Relaxed structures: P-3m1 MgCl2(0001) on P-3m1 Er2O2Se(0001)

7 cells of MgCl2(0001) on 7 of Er2O2Se(0001), with [5-1-40] along [5-4-10]; the film is strained by +4.2% and +4.2% in the plane and −2.7% along its normal. The learned potential PET-MAD placed the film on the substrate, for up to three pairs of terminations. DFT then relaxed up to 6 Å on each side of the interface, with the rest of the substrate held and the rest of the film rigid, and the same atoms of each slab alone.

The interface (56 Cl, 42 Er, 28 Mg, 42 O and 21 Se atoms), relaxed in r2SCAN+rVV10:
189
Lattice="-1.8836 9.7874 0 -7.5344 -6.5249 0 0 0 56" pbc="T T F"
O -7.534 -4.35 7.316
O -5.651 -1.088 7.316
O -1.884 -1.088 7.316
O -7.534 2.175 7.316
O -3.767 2.175 7.316
O -5.651 5.437 7.316
O -1.884 5.437 7.316
Er -7.536 -2.176 7.9
Er -3.768 -2.176 7.9
Er -5.652 1.087 7.9
Er -1.885 1.087 7.9
Er -7.536 4.349 7.9
Er -3.768 4.349 7.9
Er -1.885 7.612 7.9
Se -5.651 -3.26 9.905
Se -7.535 0.002 9.905
Se -3.767 0.002 9.905
Se 0 0.002 9.905
Se -5.651 3.264 9.905
Se -1.884 3.264 9.905
Se -3.767 6.527 9.905
Er -7.538 -4.351 11.908
Er -5.654 -1.089 11.908
Er -1.887 -1.089 11.908
Er -7.538 2.174 11.908
Er -3.771 2.174 11.908
Er -5.654 5.436 11.908
Er -1.887 5.436 11.908
O -7.534 -2.175 12.499
O -3.767 -2.175 12.499
O -5.651 1.088 12.499
O -1.884 1.088 12.499
O -7.534 4.35 12.499
O -3.767 4.35 12.499
O -1.884 7.612 12.499
O -7.534 -4.35 14.183
O -5.651 -1.087 14.183
O -1.884 -1.087 14.183
O -7.534 2.175 14.183
O -3.767 2.175 14.183
O -5.651 5.438 14.183
O -1.884 5.438 14.183
Er -7.534 -2.175 14.74
Er -3.767 -2.175 14.74
Er -5.651 1.088 14.74
Er -1.884 1.088 14.74
Er -7.534 4.35 14.74
Er -3.767 4.35 14.74
Er -1.884 7.612 14.74
Se -5.651 -3.263 16.697
Se -7.534 0 16.697
Se -3.767 0 16.697
Se 0 0 16.697
Se -5.651 3.263 16.697
Se -1.884 3.263 16.697
Se -3.767 6.525 16.697
Er -7.534 -4.35 18.654
Er -5.651 -1.087 18.654
Er -1.884 -1.087 18.654
Er -7.534 2.175 18.654
Er -3.767 2.175 18.654
Er -5.651 5.438 18.654
Er -1.884 5.438 18.654
O -7.534 -2.175 19.211
O -3.767 -2.175 19.211
O -5.651 1.088 19.211
O -1.884 1.088 19.211
O -7.534 4.35 19.211
O -3.767 4.35 19.211
O -1.884 7.612 19.211
O -7.534 -4.35 20.895
O -5.651 -1.087 20.895
O -1.884 -1.087 20.895
O -7.534 2.175 20.895
O -3.767 2.175 20.895
O -5.651 5.438 20.895
O -1.884 5.438 20.895
Er -7.535 -2.175 21.453
Er -3.768 -2.175 21.453
Er -5.65 1.087 21.453
Er -1.883 1.087 21.454
Er -7.535 4.35 21.454
Er -3.767 4.35 21.454
Er -1.883 7.614 21.454
Se -5.655 -3.262 23.413
Se -7.533 0.002 23.412
Se -3.766 -0.002 23.413
Se 0 0.001 23.42
Se -5.656 3.262 23.41
Se -1.881 3.258 23.412
Se -3.765 6.53 23.41
Er -7.54 -4.35 25.39
Er -5.652 -1.086 25.365
Er -1.879 -1.089 25.385
Er -7.533 2.18 25.383
Er -3.773 2.169 25.36
Er -5.654 5.445 25.354
Er -1.878 5.436 25.355
O -7.531 -2.18 25.936
O -3.761 -2.164 25.931
O -5.661 1.087 25.936
O -1.897 1.081 25.941
O -3.771 4.348 25.901
O -7.535 4.368 25.936
O -1.868 7.603 25.935
Cl -0.673 2.12 28.931
Cl -7.148 3.01 28.946
Cl -3.15 8.176 28.944
Cl -4.737 -3.047 28.965
Cl -7.705 -0.676 28.957
Cl -4.173 0.72 28.954
Cl -3.65 4.444 29.028
Mg -6.882 -2.711 30.26
Mg -3.388 -1.307 30.266
Mg -6.347 1.017 30.26
Mg -2.841 2.417 30.299
Mg -9.307 3.349 30.252
Mg -5.811 4.744 30.313
Mg -2.311 6.152 30.307
Cl -6.084 -4.748 31.589
Cl -5.538 -0.998 31.573
Cl -2.026 0.408 31.587
Cl -8.513 1.339 31.588
Cl -5.013 2.713 31.605
Cl -1.476 4.117 31.602
Cl -4.468 6.48 31.61
Cl -4.728 -3.02 34.646
Cl -7.688 -0.69 34.646
Cl -4.19 0.708 34.646
Cl -0.692 2.106 34.646
Cl -7.15 3.038 34.646
Cl -3.652 4.437 34.646
Cl -3.114 8.165 34.646
Mg -6.881 -2.709 35.955
Mg -3.383 -1.311 35.955
Mg -6.343 1.019 35.955
Mg -2.845 2.417 35.955
Mg -9.303 3.349 35.955
Mg -5.805 4.748 35.955
Mg -2.307 6.146 35.955
Cl -6.075 -4.729 37.265
Cl -5.537 -1.001 37.265
Cl -2.039 0.397 37.265
Cl -8.497 1.329 37.265
Cl -4.999 2.728 37.265
Cl -1.501 4.126 37.265
Cl -4.461 6.456 37.265
Cl -4.728 -3.02 40.335
Cl -7.688 -0.69 40.335
Cl -4.19 0.708 40.335
Cl -0.692 2.106 40.335
Cl -7.15 3.038 40.335
Cl -3.652 4.437 40.335
Cl -3.114 8.165 40.335
Mg -6.881 -2.709 41.644
Mg -3.383 -1.311 41.644
Mg -6.343 1.019 41.644
Mg -2.845 2.417 41.644
Mg -9.303 3.349 41.644
Mg -5.805 4.748 41.644
Mg -2.307 6.146 41.644
Cl -6.075 -4.729 42.953
Cl -5.537 -1.001 42.953
Cl -2.039 0.397 42.953
Cl -8.497 1.329 42.953
Cl -4.999 2.728 42.953
Cl -1.501 4.126 42.953
Cl -4.461 6.456 42.953
Cl -4.733 -3.026 46.029
Cl -7.692 -0.696 46.029
Cl -4.194 0.702 46.029
Cl -0.696 2.101 46.029
Cl -7.154 3.033 46.029
Cl -3.656 4.431 46.029
Cl -3.118 8.16 46.029
Mg -6.887 -2.716 47.338
Mg -3.389 -1.317 47.338
Mg -6.349 1.013 47.338
Mg -2.851 2.411 47.338
Mg -9.309 3.343 47.338
Mg -5.811 4.742 47.338
Mg -2.313 6.14 47.338
Cl -6.077 -4.734 48.658
Cl -5.539 -1.005 48.658
Cl -2.041 0.393 48.658
Cl -8.499 1.325 48.658
Cl -5.001 2.724 48.658
Cl -1.503 4.122 48.658
Cl -4.463 6.452 48.658

The strained slab of P-3m1 MgCl2(0001) alone (56 Cl and 28 Mg atoms), relaxed in r2SCAN+rVV10:
84
Lattice="-1.8836 9.7874 0 -7.5344 -6.5249 0 0 0 33.6" pbc="T T F"
Cl -4.727 -3.017 6.946
Cl -7.685 -0.685 6.946
Cl -4.187 0.712 6.947
Cl -0.688 2.111 6.947
Cl -7.147 3.043 6.946
Cl -3.648 4.442 6.946
Cl -3.111 8.17 6.947
Mg -6.879 -2.702 8.263
Mg -3.381 -1.306 8.264
Mg -6.341 1.026 8.263
Mg -2.842 2.423 8.265
Mg -9.3 3.355 8.264
Mg -5.803 4.754 8.265
Mg -2.304 6.152 8.264
Cl -6.07 -4.723 9.573
Cl -5.532 -0.995 9.573
Cl -2.034 0.402 9.573
Cl -8.49 1.335 9.573
Cl -4.993 2.733 9.573
Cl -1.495 4.132 9.573
Cl -4.455 6.461 9.573
Cl -4.718 -3.018 12.642
Cl -7.678 -0.687 12.642
Cl -4.18 0.711 12.642
Cl -0.682 2.109 12.642
Cl -7.14 3.041 12.642
Cl -3.642 4.439 12.642
Cl -3.103 8.168 12.642
Mg -6.871 -2.707 13.951
Mg -3.373 -1.309 13.951
Mg -6.332 1.022 13.951
Mg -2.834 2.42 13.951
Mg -9.292 3.352 13.951
Mg -5.794 4.75 13.951
Mg -2.296 6.149 13.951
Cl -6.065 -4.727 15.26
Cl -5.526 -0.998 15.26
Cl -2.028 0.4 15.26
Cl -8.486 1.332 15.26
Cl -4.988 2.73 15.26
Cl -1.49 4.128 15.26
Cl -4.45 6.459 15.26
Cl -4.718 -3.018 18.331
Cl -7.678 -0.687 18.331
Cl -4.18 0.711 18.331
Cl -0.682 2.109 18.331
Cl -7.14 3.041 18.331
Cl -3.642 4.439 18.331
Cl -3.103 8.168 18.331
Mg -6.871 -2.707 19.639
Mg -3.373 -1.309 19.639
Mg -6.332 1.022 19.639
Mg -2.834 2.42 19.639
Mg -9.292 3.352 19.639
Mg -5.794 4.75 19.639
Mg -2.296 6.149 19.639
Cl -6.065 -4.727 20.949
Cl -5.526 -0.998 20.949
Cl -2.028 0.4 20.949
Cl -8.486 1.332 20.949
Cl -4.988 2.73 20.949
Cl -1.49 4.128 20.949
Cl -4.45 6.459 20.949
Cl -4.722 -3.023 24.025
Cl -7.682 -0.693 24.025
Cl -4.184 0.705 24.025
Cl -0.686 2.103 24.025
Cl -7.144 3.035 24.025
Cl -3.646 4.434 24.025
Cl -3.108 8.162 24.025
Mg -6.877 -2.713 25.334
Mg -3.379 -1.315 25.334
Mg -6.338 1.016 25.334
Mg -2.84 2.414 25.334
Mg -9.298 3.346 25.334
Mg -5.8 4.744 25.334
Mg -2.302 6.142 25.334
Cl -6.067 -4.731 26.654
Cl -5.529 -1.002 26.654
Cl -2.031 0.396 26.654
Cl -8.489 1.328 26.654
Cl -4.991 2.726 26.654
Cl -1.493 4.124 26.654
Cl -4.453 6.455 26.654
